Relaxed point defects in Ti2GeSi3 (Pmmn)

Each is one defect in a periodic cell, named by the atoms that it adds and removes. Nearby atoms may have rearranged, and its site needn't be the most stable one. Unless it was free, the lattice is the bulk crystal's, which may come from another functional.

One Ti vacancy (Ge16Si48Ti31), relaxed in r2SCAN:
95
Lattice="7.1059 -7.164 0 0 -14.3279 0 0 -28.6558 -13.816" pbc="T T T"
Si 6.217 -45.66 -13.811
Si 4.445 -43.879 -13.808
Si 2.644 -42.088 -13.772
Si 4.445 -40.297 -13.808
Si 2.665 -38.496 -13.811
Si 6.217 -38.516 -13.811
Si 4.437 -36.715 -13.808
Si 6.238 -34.924 -13.772
Si 4.437 -33.133 -13.808
Si 2.665 -31.352 -13.811
Si 0.888 -40.321 -13.748
Si 0.888 -29.528 -13.748
Ti 4.418 -42.088 -11.813
Ti 0.888 -38.485 -11.812
Ti 4.441 -38.506 -11.786
Ti 0.888 -34.924 -11.823
Ti 4.464 -34.924 -11.813
Ti 0.888 -31.364 -11.812
Ti 4.441 -31.342 -11.786
Ge 6.339 -36.639 -11.258
Ge 6.339 -33.209 -11.258
Ge 2.543 -29.475 -11.258
Ge 2.543 -26.045 -11.258
Ge 6.201 -40.31 -11.146
Ge 2.682 -36.702 -11.146
Ge 2.682 -33.146 -11.146
Ge 6.201 -29.538 -11.146
Si 6.202 -38.471 -9.548
Si 6.238 -34.924 -9.544
Si 6.202 -31.378 -9.548
Si 2.68 -31.307 -9.548
Si 2.645 -27.76 -9.544
Si 2.68 -24.214 -9.548
Si 2.662 -34.924 -9.447
Si 6.22 -27.76 -9.447
Ti 4.43 -36.707 -8.886
Ti 0.888 -33.121 -8.897
Ti 4.43 -33.141 -8.886
Ti 0.888 -29.565 -8.891
Ti 4.453 -29.543 -8.886
Ti 0.888 -25.956 -8.891
Ti 4.453 -25.977 -8.886
Ti 0.888 -22.4 -8.897
Si 6.213 -33.139 -6.91
Si 4.441 -31.342 -6.917
Si 6.217 -29.559 -6.911
Si 2.67 -29.546 -6.91
Si 0.888 -27.76 -6.915
Si 4.443 -27.76 -6.907
Si 2.67 -25.975 -6.91
Si 6.217 -25.962 -6.911
Si 0.888 -24.191 -6.919
Si 4.441 -24.178 -6.917
Si 2.665 -22.395 -6.911
Si 6.213 -22.382 -6.91
Si 0.888 -20.596 -6.908
Si 4.439 -20.596 -6.907
Si 2.665 -18.798 -6.911
Si 0.888 -17.002 -6.919
Ti 6.22 -27.76 -4.92
Ti 2.665 -24.18 -4.918
Ti 6.217 -24.177 -4.918
Ti 2.662 -20.596 -4.92
Ti 6.219 -20.596 -4.913
Ti 2.665 -17.013 -4.918
Ti 6.217 -17.016 -4.918
Ti 2.664 -13.432 -4.913
Si 4.442 -25.971 -4.337
Si 0.888 -22.393 -4.337
Si 4.441 -22.386 -4.337
Si 0.888 -18.8 -4.337
Si 4.441 -18.807 -4.337
Si 0.888 -15.225 -4.339
Si 4.442 -15.222 -4.337
Si 0.888 -11.64 -4.339
Ge 0.888 -20.596 -2.66
Ge 0.888 -13.432 -2.651
Ge 4.441 -24.178 -2.649
Ge 4.448 -20.596 -2.64
Ge 0.888 -17.011 -2.643
Ge 4.441 -17.014 -2.649
Ge 4.434 -13.432 -2.64
Ge 0.888 -9.854 -2.643
Ti 6.222 -22.386 -1.976
Ti 2.665 -18.805 -1.999
Ti 6.222 -18.807 -1.976
Ti 2.66 -15.222 -1.976
Ti 6.217 -15.224 -1.999
Ti 2.66 -11.643 -1.976
Ti 6.217 -11.641 -1.999
Ti 2.665 -8.06 -1.999
Si 6.21 -13.432 0
Si 0.888 -8.059 -0.004
Si 2.673 -6.268 0
Si 0.888 -4.478 -0.004

One Ge vacancy (Ge15Si48Ti32), relaxed in r2SCAN:
95
Lattice="7.1059 -7.164 0 0 -14.3279 0 0 -28.6558 -13.816" pbc="T T T"
Ti 4.443 -42.089 -11.83
Ti 0.888 -38.508 -11.823
Ti 4.443 -38.503 -11.833
Ti 0.888 -34.923 -11.829
Ti 4.439 -34.925 -11.83
Ti 0.888 -31.34 -11.83
Ti 4.439 -31.339 -11.833
Ti 0.888 -27.757 -11.821
Ge 6.216 -40.295 -11.162
Ge 2.664 -36.717 -11.16
Ge 6.218 -36.71 -11.158
Ge 2.666 -33.131 -11.162
Ge 6.217 -33.131 -11.16
Ge 6.218 -29.553 -11.16
Ge 2.664 -29.546 -11.158
Ge 2.665 -25.967 -11.16
Si 6.216 -38.504 -9.475
Si 2.667 -34.921 -9.477
Si 6.221 -34.92 -9.465
Si 2.666 -31.34 -9.475
Si 6.22 -31.34 -9.465
Si 2.661 -27.756 -9.465
Si 6.216 -27.757 -9.477
Si 2.662 -24.176 -9.465
Ti 4.443 -36.711 -8.893
Ti 0.888 -33.13 -8.893
Ti 4.444 -33.13 -8.885
Ti 0.888 -29.549 -8.89
Ti 4.439 -29.547 -8.893
Ti 0.888 -25.966 -8.889
Ti 4.438 -25.966 -8.885
Ti 0.888 -22.382 -8.892
Si 4.442 -31.338 -6.899
Si 2.661 -29.544 -6.891
Si 6.216 -29.547 -6.898
Si 4.435 -27.754 -6.895
Si 0.888 -27.738 -6.854
Si 6.218 -25.965 -6.903
Si 0.888 -24.187 -6.858
Si 4.441 -24.174 -6.899
Si 2.666 -22.383 -6.898
Si 6.221 -22.38 -6.891
Si 0.888 -20.593 -6.902
Si 4.447 -20.591 -6.895
Si 2.664 -18.801 -6.903
Si 0.888 -17.009 -6.9
Si 6.244 -33.127 -6.839
Si 2.638 -25.963 -6.839
Ti 6.216 -27.748 -4.921
Ti 6.22 -24.181 -4.919
Ti 2.698 -24.127 -4.917
Ti 2.666 -20.584 -4.921
Ti 6.199 -20.631 -4.901
Ti 2.662 -17.017 -4.919
Ti 6.184 -16.963 -4.917
Ti 2.684 -13.468 -4.901
Si 4.445 -22.382 -4.381
Si 4.437 -15.218 -4.381
Si 4.385 -25.965 -4.319
Si 0.888 -22.396 -4.295
Si 0.888 -18.802 -4.335
Si 4.497 -18.801 -4.319
Si 0.888 -15.191 -4.257
Ge 0.888 -10.061 -2.956
Si 0.888 -13.252 -2.939
Ge 4.457 -24.154 -2.658
Ge 0.888 -20.591 -2.654
Ge 4.425 -20.617 -2.659
Ge 4.425 -16.99 -2.658
Ge 4.457 -13.453 -2.659
Ge 0.888 -17.022 -2.649
Ti 6.255 -22.352 -2.024
Ti 2.666 -18.805 -2.007
Ti 6.19 -18.818 -2.005
Ti 2.627 -15.188 -2.024
Ti 6.245 -15.249 -2.021
Ti 2.692 -11.654 -2.005
Ti 6.216 -11.641 -2.007
Ti 2.637 -8.085 -2.021
Si 6.228 -20.591 -0.027
Si 4.44 -18.806 -0.012
Si 2.661 -17.004 -0.018
Si 6.228 -17.021 -0.03
Si 0.888 -15.202 -0.022
Si 4.441 -15.221 -0.021
Si 2.654 -13.427 -0.027
Si 6.221 -13.441 -0.017
Si 0.888 -11.645 -0.036
Si 4.442 -11.642 -0.012
Si 2.654 -9.857 -0.03
Si 6.221 -9.84 -0.018
Si 0.888 -8.08 -0.024
Si 4.441 -8.057 -0.021
Si 2.661 -6.277 -0.017
Si 0.888 -4.477 -0.007

One Si vacancy (Ge16Si47Ti32), relaxed in r2SCAN:
95
Lattice="7.1059 -7.164 0 0 -14.3279 0 0 -28.6558 -13.816" pbc="T T T"
Ti 4.443 -42.09 -11.821
Ti 0.888 -38.509 -11.814
Ti 4.443 -38.504 -11.821
Ti 0.888 -34.925 -11.823
Ti 4.439 -34.926 -11.821
Ti 0.888 -31.342 -11.823
Ti 4.439 -31.34 -11.821
Ti 0.888 -27.758 -11.814
Ge 6.217 -40.297 -11.156
Ge 2.664 -36.718 -11.153
Ge 6.219 -36.712 -11.153
Ge 2.665 -33.133 -11.156
Ge 6.217 -33.133 -11.153
Ge 6.219 -29.554 -11.153
Ge 2.664 -29.548 -11.153
Ge 2.665 -25.969 -11.153
Si 6.216 -38.507 -9.47
Si 2.666 -34.923 -9.47
Si 6.22 -34.924 -9.458
Si 2.666 -31.343 -9.47
Si 6.22 -31.343 -9.458
Si 2.662 -27.76 -9.458
Si 6.216 -27.759 -9.47
Si 2.662 -24.179 -9.458
Ti 4.441 -36.715 -8.889
Ti 0.888 -33.133 -8.889
Ti 4.444 -33.133 -8.882
Ti 0.888 -29.554 -8.887
Ti 4.441 -29.551 -8.889
Ti 0.888 -25.969 -8.885
Ti 4.439 -25.969 -8.882
Ti 0.888 -22.385 -8.887
Si 4.444 -31.343 -6.895
Si 2.664 -29.55 -6.893
Si 6.219 -29.552 -6.893
Si 4.439 -27.759 -6.895
Si 0.888 -27.745 -6.852
Si 6.218 -25.969 -6.9
Si 0.888 -24.193 -6.852
Si 4.439 -24.179 -6.895
Si 2.664 -22.388 -6.893
Si 6.219 -22.387 -6.893
Si 0.888 -20.597 -6.898
Si 4.444 -20.595 -6.895
Si 2.664 -18.805 -6.9
Si 0.888 -17.014 -6.898
Si 6.244 -33.133 -6.836
Si 2.639 -25.969 -6.836
Ti 6.217 -27.751 -4.917
Ti 6.217 -24.188 -4.917
Ti 2.695 -24.132 -4.91
Ti 2.666 -20.587 -4.917
Ti 6.187 -20.643 -4.91
Ti 2.666 -17.024 -4.917
Ti 6.187 -16.968 -4.91
Ti 2.695 -13.479 -4.91
Si 4.441 -22.387 -4.375
Si 4.441 -15.223 -4.375
Si 4.384 -25.969 -4.315
Si 0.888 -22.397 -4.292
Si 0.888 -18.805 -4.326
Si 4.499 -18.805 -4.315
Si 0.888 -15.214 -4.292
Ge 0.888 -13.236 -2.936
Ge 0.888 -10.047 -2.936
Ge 4.458 -24.156 -2.653
Ge 4.424 -20.618 -2.653
Ge 4.424 -16.992 -2.653
Ge 4.458 -13.454 -2.653
Ge 0.888 -20.593 -2.647
Ge 0.888 -17.018 -2.647
Ti 6.244 -22.361 -2.012
Ti 2.665 -18.805 -2
Ti 6.179 -18.805 -1.989
Ti 2.638 -15.197 -2.012
Ti 6.244 -15.25 -2.012
Ti 2.703 -11.641 -1.989
Ti 6.217 -11.641 -2
Ti 2.638 -8.086 -2.012
Si 6.225 -20.591 -0.017
Si 2.661 -17.005 -0.008
Si 6.225 -17.02 -0.017
Si 0.888 -15.203 -0.016
Si 4.441 -15.223 -0.012
Si 2.657 -13.427 -0.017
Si 6.221 -13.441 -0.008
Si 0.888 -11.641 -0.023
Si 4.445 -11.641 -0.001
Si 2.657 -9.856 -0.017
Si 6.221 -9.841 -0.008
Si 0.888 -8.08 -0.016
Si 4.441 -8.059 -0.012
Si 2.661 -6.278 -0.008
Si 0.888 -4.477 -0.001
Si 4.437 -4.477 -0.001
